Relaxed structures: Im-3m Li(100) on Fm-3m LuS(100)

5 cells of Li(100) on 4 of LuS(100), with [012] along [011]; the film is strained by −2.8% and −2.8% in the plane and +5.6% along its normal. The learned potential PET-MAD placed the film on the substrate, for up to three pairs of terminations. DFT then relaxed up to 6 Å on each side of the interface, with the rest of the substrate held and the rest of the film rigid, and the same atoms of each slab alone.

The interface (Li35Lu20S20), relaxed in r2SCAN+rVV10:
75
Lattice="7.5511 0 0 0 7.5511 0 0 0 38.4" pbc="T T F"
S 1.89 1.886 7.012
S 5.666 1.886 7.012
S 1.89 5.662 7.012
S 5.666 5.662 7.012
Lu 0.002 3.773 7.333
Lu 3.778 3.773 7.333
Lu 0.002 7.548 7.333
Lu 3.778 7.548 7.333
Lu 1.888 1.888 9.835
Lu 5.664 1.888 9.835
Lu 1.888 5.663 9.835
Lu 5.664 5.663 9.835
S 0 0.001 9.896
S 3.776 0.001 9.896
S 0 3.777 9.896
S 3.776 3.777 9.896
Lu 0 0 12.531
Lu 3.776 0 12.531
S 1.888 1.888 12.531
S 5.663 1.888 12.531
Lu 0 3.776 12.531
Lu 3.776 3.776 12.531
S 1.888 5.663 12.531
S 5.663 5.663 12.531
S 3.776 0.004 15.214
Lu 1.884 1.889 15.167
Lu 5.664 1.892 15.175
S 0 3.78 15.205
S 3.772 3.774 15.204
Lu 1.889 5.665 15.167
Lu 5.659 5.662 15.175
S 7.548 7.55 15.215
Lu 3.799 0.021 17.849
S 1.872 1.879 17.803
S 5.68 1.903 17.815
Lu 0.002 3.802 17.828
Lu 3.768 3.754 17.825
S 1.899 5.676 17.804
S 5.641 5.653 17.814
Lu 7.522 7.534 17.851
Li 1.798 1.862 20.111
Li 1.981 5.691 20.112
Li 5.886 2.103 20.159
Li 5.408 5.468 20.154
Li 4.114 0.287 21.481
Li 7.2 7.284 21.452
Li 3.706 3.482 21.803
Li 0.012 4.121 21.789
Li 1.288 1.523 22.808
Li 2.381 6.118 22.821
Li 6.156 2.213 23.838
Li 5.077 5.418 23.834
Li 3.471 0.857 24.336
Li 1.831 3.821 24.347
Li 0.185 6.795 24.334
Li 5.607 0.047 25.974
Li 1.076 1.558 25.974
Li 4.096 3.068 25.974
Li 7.117 4.578 25.974
Li 2.586 6.088 25.974
Li 3.339 0.806 27.755
Li 6.359 2.317 27.755
Li 1.829 3.827 27.755
Li 4.849 5.337 27.755
Li 0.318 6.847 27.755
Li 5.603 0.057 29.553
Li 1.073 1.567 29.553
Li 4.093 3.077 29.553
Li 7.113 4.587 29.553
Li 2.583 6.098 29.553
Li 3.334 0.814 31.488
Li 6.355 2.324 31.488
Li 1.824 3.834 31.488
Li 4.845 5.345 31.488
Li 0.314 6.855 31.488

The strained slab of Im-3m Li(100) alone (Li35), relaxed in r2SCAN+rVV10:
35
Lattice="7.5511 0 0 0 7.5511 0 0 0 25.6" pbc="T T F"
Li 3.331 0.818 7.054
Li 6.352 2.328 7.054
Li 1.821 3.839 7.054
Li 4.841 5.349 7.054
Li 0.311 6.859 7.054
Li 5.597 0.061 9.111
Li 1.067 1.571 9.111
Li 4.087 3.082 9.111
Li 7.107 4.592 9.111
Li 2.577 6.102 9.111
Li 3.333 0.814 11.04
Li 6.353 2.324 11.04
Li 1.823 3.835 11.04
Li 4.843 5.345 11.04
Li 0.313 6.855 11.04
Li 5.6 0.057 12.799
Li 1.069 1.567 12.799
Li 4.089 3.077 12.799
Li 7.11 4.588 12.799
Li 2.579 6.098 12.799
Li 3.332 0.816 14.58
Li 6.352 2.326 14.58
Li 1.821 3.836 14.58
Li 4.842 5.347 14.58
Li 0.311 6.857 14.58
Li 5.596 0.066 16.378
Li 1.066 1.577 16.378
Li 4.086 3.087 16.378
Li 7.106 4.597 16.378
Li 2.576 6.107 16.378
Li 3.327 0.824 18.313
Li 6.348 2.334 18.313
Li 1.817 3.844 18.313
Li 4.838 5.354 18.313
Li 0.307 6.864 18.313
